Relaxed surfaces of Li2MnN (P6/mmm)

Miller indices refer to the conventional cell with roughly a = 3.7 Å, c = 3.8 Å. A slab's termination, or an adsorbate's site, needn't be the most stable one. Unless it was free, the lattice is the bulk crystal's, which may come from another functional.

A (10-10) slab (16 Li, 8 Mn and 8 N atoms), relaxed in r2SCAN:
32
Lattice="3.7025 0 0 0 7.5596 0 0 0 26.0369" pbc="T T F"
Li 0 0 7.07
Li 0 3.78 7.07
N 1.851 0 8.217
Mn 1.851 1.89 8.237
N 1.851 3.78 8.217
Mn 1.851 5.67 8.237
Li 0 0 9.258
Li 0 3.78 9.258
Li 1.851 0 10.364
Li 1.851 3.78 10.364
N 0 0 11.414
Mn 0 1.89 11.416
N 0 3.78 11.414
Mn 0 5.67 11.416
Li 1.851 0 12.488
Li 1.851 3.78 12.488
Li 0 0 13.548
Li 0 3.78 13.548
N 1.851 0 14.623
Mn 1.851 1.89 14.621
N 1.851 3.78 14.623
Mn 1.851 5.67 14.621
Li 0 0 15.673
Li 0 3.78 15.673
Li 1.851 0 16.779
Li 1.851 3.78 16.779
N 0 0 17.82
Mn 0 1.89 17.8
N 0 3.78 17.82
Mn 0 5.67 17.8
Li 1.851 0 18.967
Li 1.851 3.78 18.967

A (0001) slab (16 Li, 8 Mn and 8 N atoms), relaxed in r2SCAN with the first 10 atoms held:
32
Lattice="3.7025 0 0 0 6.4128 0 0 0 29.3991" pbc="T T F"
Mn 0 0 12.81
Mn 1.851 3.206 12.81
N 0 0 14.7
Li 1.851 1.069 14.7
Li 0 2.138 14.7
N 1.851 3.206 14.7
Li 0 4.275 14.7
Li 1.851 5.344 14.7
Mn 0 0 16.589
Mn 1.851 3.206 16.589
Li 0 3.038 7.362
Li 1.851 0.383 7.567
N 1.851 2.249 8.166
Mn 1.851 3.576 9.216
Li 0 1.622 9.294
Mn 0 5.348 9.262
N 1.851 3.315 10.946
N 0 6.391 10.851
Li 1.851 1.223 10.972
Li 0 3.73 11.171
Li 1.851 5.393 11.165
Li 1.851 0.521 18.229
Li 0 2.186 18.233
Li 0 4.43 18.427
N 0 0.109 18.453
N 1.851 3.185 18.548
Mn 1.851 2.142 20.136
Li 1.851 4.829 20.108
Mn 0 0.369 20.183
N 0 5.456 21.234
Li 0 3.59 21.833
Li 1.851 6.247 22.037

A (0001) slab (24 Li, 12 Mn and 12 N atoms), relaxed in r2SCAN with the first 10 atoms held:
48
Lattice="3.7025 0 0 0 6.4128 0 0 0 36.9587" pbc="T T F"
Mn 0 0 16.589
Mn 1.851 3.206 16.589
N 0 0 18.479
Li 1.851 1.069 18.479
Li 0 2.138 18.479
N 1.851 3.206 18.479
Li 0 4.275 18.479
Li 1.851 5.344 18.479
Mn 0 0 20.369
Mn 1.851 3.206 20.369
Li 0 2.975 7.405
Li 1.851 0.042 7.67
N 1.851 2 8.224
Li 0 1.303 9.031
Mn 1.851 3.347 9.276
Mn 0 5.09 9.523
Li 1.851 1.013 10.717
N 0 0.079 10.814
N 1.851 3.195 11.017
Li 0 2.686 11.123
Li 1.851 5.195 11.368
Mn 0 0.219 12.758
Mn 1.851 3.002 12.879
Li 1.851 5.354 14.557
N 0 0.02 14.673
N 1.851 3.183 14.717
Li 0 4.287 14.675
Li 1.851 1.044 14.793
Li 0 2.133 14.778
Li 0 4.251 22.166
Li 1.851 5.34 22.18
N 0 6.389 22.241
Li 1.851 1.08 22.285
N 1.851 3.227 22.285
Li 0 2.148 22.4
Mn 0 6.209 24.08
Mn 1.851 3.425 24.2
Li 0 1.989 25.591
Li 1.851 5.893 25.836
N 0 6.402 25.941
N 1.851 3.286 26.144
Li 0 4.22 26.241
Mn 1.851 1.884 27.436
Mn 0 0.141 27.683
Li 1.851 4.51 27.928
N 0 5.207 28.736
Li 0 3.25 29.289
Li 1.851 6.183 29.553

A (10-11) slab (20 Li, 10 Mn and 10 N atoms), relaxed in r2SCAN with the first 14 atoms held:
40
Lattice="3.7025 0 0 0 9.9132 0 0 0 26.5057" pbc="T T F"
Li 0 0.117 11.623
Li 1.851 5.073 11.623
Mn 1.851 2.249 12.03
Mn 0 7.206 12.03
Li 0 4.382 12.438
Li 1.851 9.339 12.438
N 1.851 3.69 13.253
N 0 8.647 13.253
Li 0 2.999 14.068
Li 1.851 7.956 14.068
Mn 0 0.175 14.475
Mn 1.851 5.132 14.475
Li 1.851 2.308 14.883
Li 0 7.264 14.883
Mn 0 1.255 7.392
Li 0 8.253 7.397
Li 1.851 3.597 7.503
N 0 2.871 8.404
N 1.851 7.811 8.503
Li 1.851 2.261 9.245
Li 0 7.39 9.349
Mn 1.851 9.404 9.388
Mn 0 4.26 9.664
Li 1.851 6.338 9.798
Li 0 1.529 10.08
N 1.851 0.836 10.793
N 0 5.763 10.8
N 0 1.617 15.706
N 1.851 6.545 15.713
Li 0 5.852 16.426
Li 1.851 1.042 16.707
Mn 0 3.121 16.841
Mn 1.851 7.89 17.118
Li 0 9.905 17.157
Li 1.851 5.12 17.261
N 1.851 9.483 18.003
N 0 4.51 18.101
Li 1.851 3.784 19.003
Mn 0 6.126 19.114
Li 0 9.041 19.109

A (10-12) slab (28 Li, 14 Mn and 14 N atoms), relaxed in r2SCAN with the first 20 atoms held:
56
Lattice="3.7025 0 0 0 14.8878 0 0 0 25.1342" pbc="T T F"
Mn 0 2.879 10.939
N 1.851 6.601 10.939
Mn 0 10.323 10.939
N 1.851 14.045 10.939
Li 0 5.68 11.482
Li 0 13.124 11.482
Li 1.851 4.759 12.024
Li 1.851 12.203 12.024
Mn 1.851 0.117 12.567
N 0 3.839 12.567
Mn 1.851 7.56 12.567
N 0 11.282 12.567
Li 1.851 2.918 13.11
Li 1.851 10.362 13.11
Li 0 1.997 13.653
Li 0 9.441 13.653
N 1.851 1.076 14.195
Mn 0 4.798 14.195
N 1.851 8.52 14.195
Mn 0 12.242 14.195
Li 0 5.23 6.903
Li 0 12.674 6.903
N 1.851 4.596 7.833
N 1.851 12.04 7.833
Mn 0 0.541 7.945
Mn 0 7.985 7.945
Li 1.851 2.684 8.143
Li 1.851 10.128 8.143
Li 0 3.935 8.626
Li 0 11.378 8.626
Mn 1.851 5.844 9.158
Mn 1.851 13.288 9.159
N 0 1.911 9.29
N 0 9.354 9.29
Li 1.851 1.171 9.911
Li 1.851 8.615 9.911
Li 0 0.122 10.533
Li 0 7.566 10.533
Li 0 0.111 14.601
Li 0 7.555 14.601
Li 1.851 6.506 15.223
Li 1.851 13.95 15.223
N 0 5.766 15.845
N 0 13.21 15.845
Mn 1.851 1.833 15.976
Mn 1.851 9.277 15.976
Li 0 3.742 16.508
Li 0 11.186 16.508
Li 1.851 4.993 16.991
Li 1.851 12.437 16.991
Mn 0 7.136 17.189
Mn 0 14.58 17.189
N 1.851 3.081 17.301
N 1.851 10.525 17.301
Li 0 2.447 18.231
Li 0 9.89 18.231

A (10-13) slab (36 Li, 18 Mn and 18 N atoms, net moment 6.9 μB), relaxed in r2SCAN with the first 26 atoms held:
72
Lattice="3.7025 0 0 0 20.6705 0 0 0 24.8338" pbc="T T F"
N 0 1.382 10.658
N 1.851 11.718 10.658
Li 1.851 0.388 11.049
Li 0 10.723 11.049
Mn 1.851 5.058 11.244
Mn 0 15.393 11.244
Li 1.851 9.728 11.44
Li 0 20.063 11.44
N 0 8.733 11.831
N 1.851 19.069 11.831
Li 1.851 7.739 12.221
Li 0 18.074 12.221
Mn 0 2.073 12.417
Mn 1.851 12.409 12.417
Li 0 6.744 12.612
Li 1.851 17.079 12.612
N 1.851 5.749 13.003
N 0 16.084 13.003
Li 0 4.754 13.394
Li 1.851 15.089 13.394
Mn 0 9.424 13.59
Mn 1.851 19.76 13.59
Li 1.851 3.759 13.785
Li 0 14.095 13.785
N 0 2.765 14.176
N 1.851 13.1 14.176
Li 1.851 7.631 7.409
Li 1.851 20.656 7.415
Li 0 9.377 7.798
Li 0 18.577 7.925
N 0 20.585 7.902
Mn 0 13.297 8.027
Mn 1.851 2.949 8.142
N 0 7.345 8.24
Li 0 5.323 8.373
N 1.851 17.457 8.448
Li 1.851 15.494 8.469
Mn 0 1.215 8.87
Mn 1.851 11.218 8.854
Li 0 16.634 8.894
Li 1.851 6.443 9.158
N 1.851 4.397 9.419
N 0 14.581 9.425
Li 0 3.704 9.972
Mn 0 8.06 10.029
Li 1.851 13.832 9.988
Mn 1.851 18.151 10.121
Li 0 12.761 10.529
Li 1.851 2.465 10.563
Li 1.851 1.682 14.271
Li 0 12.057 14.305
Mn 1.851 6.667 14.713
Li 1.851 10.985 14.846
Mn 0 16.757 14.805
Li 0 0.443 14.862
N 0 10.236 15.409
N 1.851 20.42 15.415
Li 1.851 18.374 15.675
Li 0 8.183 15.94
Mn 0 2.932 15.964
Mn 1.851 13.6 15.98
N 1.851 7.361 16.386
Li 1.851 9.323 16.365
Li 0 19.495 16.46
N 0 17.472 16.594
Mn 1.851 1.198 16.692
Mn 0 11.52 16.806
N 0 4.233 16.932
Li 0 6.241 16.909
Li 0 15.44 17.036
Li 1.851 4.162 17.419
Li 1.851 17.186 17.424

A (10-13) slab (36 Li, 18 Mn and 18 N atoms), relaxed in r2SCAN with the first 28 atoms held:
72
Lattice="3.7025 0 0 0 20.6705 0 0 0 24.6384" pbc="T T F"
Li 1.851 6.356 10.462
Li 0 16.691 10.462
Mn 0 0.691 10.658
Mn 1.851 11.026 10.658
Li 0 5.361 10.853
Li 1.851 15.697 10.853
N 1.851 4.367 11.244
N 0 14.702 11.244
Li 0 3.372 11.635
Li 1.851 13.707 11.635
Mn 0 8.042 11.831
Mn 1.851 18.377 11.831
Li 1.851 2.377 12.026
Li 0 12.712 12.026
N 0 1.382 12.417
N 1.851 11.718 12.417
Li 1.851 0.388 12.808
Li 0 10.723 12.808
Mn 1.851 5.058 13.003
Mn 0 15.393 13.003
Li 1.851 9.728 13.199
Li 0 20.063 13.199
N 0 8.733 13.59
N 1.851 19.069 13.59
Li 1.851 7.739 13.98
Li 0 18.074 13.98
Mn 0 2.073 14.176
Mn 1.851 12.409 14.176
Li 0 3.726 7.132
Li 1.851 14.061 7.132
Mn 1.851 9.034 7.402
Mn 0 19.369 7.402
Li 1.851 0.887 7.81
N 1.851 2.838 7.818
Li 0 11.222 7.81
N 0 13.174 7.818
Mn 0 6.975 8.246
Mn 1.851 17.31 8.246
Li 0 2.008 8.445
Li 1.851 12.343 8.445
N 1.851 10.301 8.841
N 0 20.636 8.841
Mn 1.851 3.693 9.427
Li 0 9.548 9.373
Mn 0 14.028 9.427
Li 1.851 19.883 9.373
Li 1.851 8.398 9.893
Li 0 18.733 9.893
N 0 7.329 10.104
N 1.851 17.665 10.104
Li 0 6.566 14.287
Li 1.851 16.901 14.287
N 1.851 5.734 14.812
N 0 16.069 14.812
Li 1.851 3.583 15.283
Li 0 13.919 15.283
Mn 0 9.2 15.495
Mn 1.851 19.535 15.495
Li 0 4.743 15.736
Li 1.851 15.079 15.735
N 0 2.764 15.894
N 1.851 13.099 15.894
Li 0 0.764 16.357
Mn 1.851 6.834 16.381
Li 1.851 11.1 16.357
Mn 0 17.169 16.381
Li 1.851 1.99 16.841
Li 0 12.325 16.841
N 0 10.27 16.964
N 1.851 20.605 16.964
Li 1.851 9.47 17.759
Li 0 19.805 17.759

A (21-30) slab (36 Li, 18 Mn and 18 N atoms), relaxed in r2SCAN with the first 24 atoms held:
72
Lattice="7.5596 0 0 0 9.7958 0 0 0 24.7833" pbc="T T F"
Li 0 0 10.776
Li 3.78 0 10.776
N 0 7.697 11.18
Mn 1.89 7.697 11.18
N 3.78 7.697 11.18
Mn 5.67 7.697 11.18
Li 0 5.598 11.584
Li 3.78 5.598 11.584
Li 0 3.498 11.988
Li 3.78 3.498 11.988
N 0 1.399 12.392
Mn 1.89 1.399 12.392
N 3.78 1.399 12.392
Mn 5.67 1.399 12.392
Li 0 9.096 12.796
Li 3.78 9.096 12.796
Li 0 6.997 13.2
Li 3.78 6.997 13.2
N 0 4.898 13.604
Mn 1.89 4.898 13.604
N 3.78 4.898 13.604
Mn 5.67 4.898 13.604
Li 0 2.799 14.008
Li 3.78 2.799 14.008
Li 0 5.763 6.345
Li 3.779 5.763 6.345
Li 0 9.338 7.161
Li 3.779 9.338 7.161
N 0 7.287 7.517
Mn 1.89 7.286 7.549
N 3.78 7.287 7.517
Mn 5.67 7.286 7.548
Li 0 2.837 8.274
Li 3.78 2.837 8.274
N 0 0.728 8.827
N 3.78 0.728 8.827
Mn 1.89 0.711 8.865
Mn 5.67 0.711 8.864
Li 0 5.935 9.155
Li 3.78 5.935 9.155
Li -0.001 8.341 9.213
Li 3.78 8.341 9.213
N 0 4.097 10.029
N 3.78 4.097 10.029
Mn 1.89 4.097 10.05
Mn 5.67 4.097 10.051
Li 0 2.089 10.376
Li 3.78 2.089 10.376
Li 0 0.71 14.408
Li 3.78 0.71 14.408
Mn 1.89 8.498 14.733
Mn 5.67 8.497 14.733
N 0 8.497 14.754
N 3.78 8.497 14.754
Li -0.001 4.254 15.57
Li 3.78 4.254 15.57
Li 0 6.66 15.628
Li 3.78 6.66 15.628
Mn 1.89 2.087 15.918
Mn 5.67 2.087 15.919
N 0 2.071 15.956
N 3.78 2.071 15.956
Li 0 9.758 16.509
Li 3.78 9.758 16.509
Mn 1.89 5.309 17.235
Mn 5.67 5.309 17.235
N 0 5.307 17.267
N 3.78 5.307 17.267
Li 0 3.256 17.623
Li 3.779 3.256 17.623
Li 0 6.832 18.438
Li 3.779 6.832 18.438

A (0001) slab (8 Li, 4 Mn and 4 N atoms, net moment 0.6 μB), relaxed in r2SCAN with the first 8 atoms held:
16
Lattice="3.7025 0 0 -1.8512 3.2064 0 0 0 27.5092" pbc="T T F"
Mn 0 0 10.92
N 0 0 12.81
Li 1.851 1.069 12.81
Li 0 2.138 12.81
Mn 0 0 14.7
N 0 0 16.589
Li 1.851 1.069 16.589
Li 0 2.138 16.589
Mn 0 0 7.088
N 0 0 9.022
Li 1.851 1.069 9.051
Li 0 2.138 9.051
Mn 0 0 18.534
N 0 0 20.374
Li 1.851 1.069 20.52
Li 0 2.138 20.52

A (20-21) slab (32 Li, 16 Mn and 16 N atoms), relaxed in r2SCAN with the first 22 atoms held:
64
Lattice="7.4049 0 0 1.8512 8.2115 0 0 0 26.0875" pbc="T T F"
Li 1.851 6.542 11.076
Li 5.554 6.542 11.076
N 1.851 2.228 11.568
N 5.554 2.228 11.568
Li 3.702 6.125 12.06
Li 7.405 6.125 12.06
Mn 1.851 3.968 12.306
Mn 5.554 3.968 12.306
Li 3.702 1.81 12.552
Li 7.405 1.81 12.552
N 1.851 5.707 13.044
N 5.554 5.707 13.044
Li 1.851 1.393 13.536
Li 5.554 1.393 13.536
Mn 1.851 7.447 13.782
Mn 5.554 7.447 13.782
Li 3.702 5.29 14.028
Li 7.405 5.29 14.028
N 3.702 0.976 14.52
N 7.405 0.976 14.52
Li 1.851 4.873 15.012
Li 5.554 4.873 15.012
Li 1.649 0.065 6.379
N 0.059 0.117 7.291
Li 1.808 4.043 7.584
Li 5.585 3.961 7.58
Mn 7.603 1.761 7.923
Mn 3.487 1.737 7.995
Li 7.63 7.866 8.029
N 3.702 3.483 8.647
N 7.416 3.524 8.642
Li 2.449 7.379 8.822
Li 5.359 7.378 9.062
Mn 7.298 5.219 9.418
Li 5.564 2.968 9.542
Mn 3.809 5.146 9.516
Li 1.835 3.212 9.642
N 7.324 6.95 10.088
N 3.757 6.888 10.223
Li 3.702 2.64 10.617
Li 7.407 2.641 10.596
Mn 5.496 0.479 10.794
Mn 1.89 0.47 10.86
Mn 3.664 2.733 15.227
Mn 7.462 2.724 15.293
Li 1.851 0.564 15.47
Li 5.551 0.562 15.492
N 3.648 4.527 15.864
N 7.486 4.465 16
Li 5.57 8.203 16.445
Li 7.395 0.235 16.546
Mn 3.596 6.269 16.571
Mn 7.511 6.196 16.67
Li 2.045 4.036 17.026
Li 4.954 4.035 17.266
N 3.703 7.932 17.44
N 7.394 7.891 17.445
Mn 2.067 1.466 18.093
Li 7.179 3.549 18.059
Mn 5.356 1.442 18.164
Li 5.597 7.372 18.503
Li 1.82 7.454 18.507
N 5.495 3.086 18.796
Li 3.904 3.139 19.709
